Relaxed point defects in AlZr4N3 (P63/mmc)

Each is one defect in a periodic cell, named by the atoms that it adds and removes. Nearby atoms may have rearranged, and its site needn't be the most stable one. Unless it was free, the lattice is the bulk crystal's, which may come from another functional.

One interstitial As atom (Al14AsN42Zr56), relaxed in r2SCAN with the lattice free:
113
Lattice="-6.492 -5.6322 0 -8.1108 2.8112 0 0 0 -25.0017" pbc="T T T"
N -9.724 -0.031 -24.996
N -6.483 -0.03 -24.995
Zr -9.729 -3.783 -23.643
Zr -6.482 -3.777 -23.645
Zr -11.349 -0.966 -23.636
Zr -8.101 -0.964 -23.635
Zr -4.856 -0.963 -23.638
Zr -1.612 -0.962 -23.642
Zr -6.482 1.848 -23.642
N -8.104 -4.716 -22.373
N -12.97 -1.905 -22.373
N -9.727 -1.904 -22.37
N -6.479 -1.905 -22.37
N -3.236 -1.902 -22.369
N -8.102 0.911 -22.368
N -4.858 0.914 -22.367
Zr -11.346 -2.844 -21.074
Zr -8.104 -2.843 -21.078
Zr -4.861 -2.841 -21.077
Zr -9.724 -0.027 -21.079
Zr -6.48 -0.025 -21.078
Zr -3.234 -0.025 -21.077
Zr -8.1 2.788 -21.079
Al -9.721 -3.785 -18.759
Al -6.481 -3.786 -18.759
Al -11.349 -0.968 -18.759
Al -8.102 -0.973 -18.759
Al -4.857 -0.965 -18.759
Al -1.606 -0.958 -18.759
Al -6.482 1.853 -18.759
Zr -11.346 -2.844 -16.444
Zr -8.104 -2.843 -16.44
Zr -4.861 -2.841 -16.441
Zr -9.724 -0.027 -16.439
Zr -6.48 -0.025 -16.44
Zr -3.234 -0.025 -16.442
Zr -8.1 2.788 -16.439
N -4.858 0.914 -15.151
N -8.104 -4.716 -15.145
N -12.97 -1.905 -15.145
N -9.727 -1.904 -15.148
N -6.479 -1.905 -15.148
N -3.236 -1.902 -15.149
N -8.102 0.911 -15.15
Zr -9.729 -3.783 -13.875
Zr -6.482 -3.777 -13.874
Zr -11.349 -0.966 -13.882
Zr -8.101 -0.964 -13.883
Zr -4.856 -0.963 -13.88
Zr -1.612 -0.962 -13.876
Zr -6.482 1.848 -13.876
N -11.35 -2.836 -12.517
N -8.102 -2.844 -12.51
N -4.862 -2.846 -12.514
N -9.724 -0.031 -12.522
N -6.483 -0.03 -12.523
N -3.23 -0.02 -12.516
N -8.1 2.796 -12.509
Zr -9.716 -1.902 -11.163
Zr -6.48 -1.89 -11.152
Zr -3.244 -1.893 -11.166
Zr -8.109 0.92 -11.159
Zr -4.863 0.912 -11.168
Zr -8.099 -4.729 -11.132
Zr -12.965 -1.915 -11.139
N -9.689 -3.775 -9.92
N -6.479 -3.786 -9.884
N -11.371 -0.975 -9.903
N -8.115 -0.999 -9.902
N -4.865 -0.995 -9.901
N -1.602 -0.922 -9.874
N -6.492 1.901 -9.885
Zr -9.74 -0.014 -8.655
Zr -6.504 -0.014 -8.684
Zr -11.284 -2.862 -8.589
Zr -3.29 -0.055 -8.628
Zr -4.864 -2.86 -8.521
Zr -8.09 -2.829 -8.496
Zr -8.077 2.767 -8.473
Al -9.299 -4.29 -6.258
As -6.723 -3.95 -6.258
Al -12.422 -1.792 -6.258
Al -3.029 -1.772 -6.258
Al -9.729 -1.633 -6.258
Al -6.084 -1.434 -6.258
Al -8.177 0.604 -6.258
Al -5.478 1.166 -6.258
Zr -4.864 -2.86 -3.996
Zr -8.09 -2.829 -4.021
Zr -8.077 2.767 -4.044
Zr -11.284 -2.862 -3.927
Zr -3.29 -0.055 -3.889
Zr -9.74 -0.014 -3.862
Zr -6.504 -0.014 -3.832
N -9.689 -3.775 -2.597
N -6.479 -3.786 -2.632
N -11.371 -0.974 -2.614
N -8.115 -0.999 -2.614
N -4.865 -0.995 -2.615
N -1.602 -0.922 -2.642
N -6.492 1.901 -2.632
Zr -8.099 -4.729 -1.384
Zr -12.965 -1.915 -1.377
Zr -9.716 -1.902 -1.353
Zr -6.48 -1.89 -1.365
Zr -3.244 -1.893 -1.35
Zr -8.109 0.92 -1.357
Zr -4.863 0.912 -1.348
N -11.35 -2.836 0.001
N -8.102 -2.844 -0.007
N -4.862 -2.846 -0.002
N -3.23 -0.02 -0.001
N -8.1 2.796 -0.007
